Relaxed surfaces of Nb7Ni6 (R-3m)

Miller indices refer to the conventional cell with roughly a = 4.9 Å, c = 26.9 Å. A slab's termination, or an adsorbate's site, needn't be the most stable one. Unless it was free, the lattice is the bulk crystal's, which may come from another functional.

A (0001) slab (Nb7Ni6), relaxed in RPBE with the first 6 atoms held:
13
Lattice="4.9658 0 0 -2.4829 4.3005 0 0 0 22.0802" pbc="T T F"
Ni 1.244 0.718 6.307
Ni 3.722 0.718 6.307
Ni 2.483 2.864 6.307
Nb 0 2.867 7.19
Nb 0 0 8.467
Nb 2.483 1.433 8.607
Nb 0 2.867 9.757
Ni 1.237 0.714 10.94
Ni 3.729 0.714 10.94
Ni 2.483 2.872 10.94
Nb 0 2.867 12.493
Nb 0 0 13.216
Nb 2.483 1.433 13.171

A (0001) slab with CO added as an adsorbate (CNb21Ni18O), relaxed in RPBE with the first 18 atoms held:
41
Lattice="0 8.601 0 -7.4487 4.3005 0 0 0 22.0802" pbc="T T F"
Ni -1.244 0.718 6.307
Ni -2.483 2.864 6.307
Ni -6.204 5.019 6.307
Ni -3.727 5.019 6.307
Ni -1.239 5.019 6.307
Ni -4.966 7.164 6.307
Ni 0 7.164 6.307
Ni -6.21 9.319 6.307
Ni -3.722 9.319 6.307
Nb -4.966 2.867 7.19
Nb 0 2.867 7.19
Nb -2.483 7.167 7.19
Nb 0 0 8.467
Nb -2.483 4.3 8.467
Nb -4.966 8.601 8.467
Nb -2.483 1.433 8.607
Nb -4.966 5.734 8.607
Nb 0 5.734 8.607
Nb -4.963 2.872 9.787
Nb -7.443 7.168 9.77
Nb -2.492 7.172 9.765
Ni -2.463 2.876 10.934
Ni -6.199 5.013 10.948
Ni -3.715 5.01 10.938
Ni -1.224 5.03 10.92
Ni -0.002 7.176 10.927
Ni -6.199 9.324 10.944
Ni -1.234 9.308 10.925
Ni -4.969 7.168 10.958
Ni -3.735 9.333 10.956
Nb -7.419 7.152 12.524
Nb -2.526 7.167 12.503
Nb -5.02 11.448 12.573
Nb -2.344 4.354 13.158
Nb -4.971 5.68 13.211
Nb -4.973 8.529 13.227
Nb -0.08 8.621 13.18
Nb -7.39 10.079 13.187
Nb -2.519 10.054 13.225
C -3.546 2.825 14.32
O -4.161 4.003 14.523

A (0001) slab with CO added as an adsorbate (CNb21Ni18O), relaxed in RPBE with the first 18 atoms held:
41
Lattice="0 8.601 0 -7.4487 4.3005 0 0 0 22.0802" pbc="T T F"
Ni -1.244 0.718 6.307
Ni -2.483 2.864 6.307
Ni -6.204 5.019 6.307
Ni -3.727 5.019 6.307
Ni -1.239 5.019 6.307
Ni -4.966 7.164 6.307
Ni 0 7.164 6.307
Ni -6.21 9.319 6.307
Ni -3.722 9.319 6.307
Nb -4.966 2.867 7.19
Nb 0 2.867 7.19
Nb -2.483 7.167 7.19
Nb 0 0 8.467
Nb -2.483 4.3 8.467
Nb -4.966 8.601 8.467
Nb -2.483 1.433 8.607
Nb -4.966 5.734 8.607
Nb 0 5.734 8.607
Nb -7.447 7.165 9.743
Nb -2.483 7.166 9.742
Nb -4.965 11.458 9.746
Ni -2.475 2.87 10.947
Ni -6.223 4.996 10.919
Ni -3.71 4.999 10.92
Ni -1.238 5.01 10.928
Ni -0.006 7.168 10.946
Ni -6.198 9.308 10.945
Ni -3.732 9.309 10.946
Ni -1.245 9.31 10.93
Ni -4.965 7.169 10.962
Nb -7.447 7.169 12.445
Nb -2.483 7.166 12.442
Nb -4.964 11.428 12.454
Nb -0.028 0.028 13.205
Nb -2.503 1.463 13.153
Nb -2.458 4.341 13.21
Nb -4.967 5.699 13.204
Nb -7.423 10.046 13.151
Nb -4.958 8.552 13.343
C -4.942 6.915 14.87
O -4.936 7.961 15.532

A (0001) slab with CO added as an adsorbate (CNb21Ni18O), relaxed in RPBE with the first 18 atoms held:
41
Lattice="0 8.601 0 -7.4487 4.3005 0 0 0 22.0802" pbc="T T F"
Ni -1.244 0.718 6.307
Ni -2.483 2.864 6.307
Ni -6.204 5.019 6.307
Ni -3.727 5.019 6.307
Ni -1.239 5.019 6.307
Ni -4.966 7.164 6.307
Ni 0 7.164 6.307
Ni -6.21 9.319 6.307
Ni -3.722 9.319 6.307
Nb -4.966 2.867 7.19
Nb 0 2.867 7.19
Nb -2.483 7.167 7.19
Nb 0 0 8.467
Nb -2.483 4.3 8.467
Nb -4.966 8.601 8.467
Nb -2.483 1.433 8.607
Nb -4.966 5.734 8.607
Nb 0 5.734 8.607
Nb -4.961 2.866 9.755
Nb 0 2.882 9.799
Nb -2.488 7.167 9.755
Ni -1.241 0.723 10.944
Ni -2.476 2.87 10.947
Ni -6.208 5.024 10.944
Ni -3.709 5.011 10.946
Ni -4.972 7.17 10.947
Ni 0 7.208 10.897
Ni -3.74 9.311 10.946
Ni -1.237 5.023 10.954
Ni -6.212 9.324 10.954
Nb -4.933 2.887 12.49
Nb -2.516 7.188 12.49
Nb 0 2.822 12.687
Nb -2.403 4.269 13.227
Nb -4.892 5.672 13.164
Nb 0 5.939 13.183
Nb -5.046 8.569 13.227
Nb -2.557 9.973 13.164
Nb 0 0.048 13.264
C 0 3.981 14.348
O 0 4.863 15.255
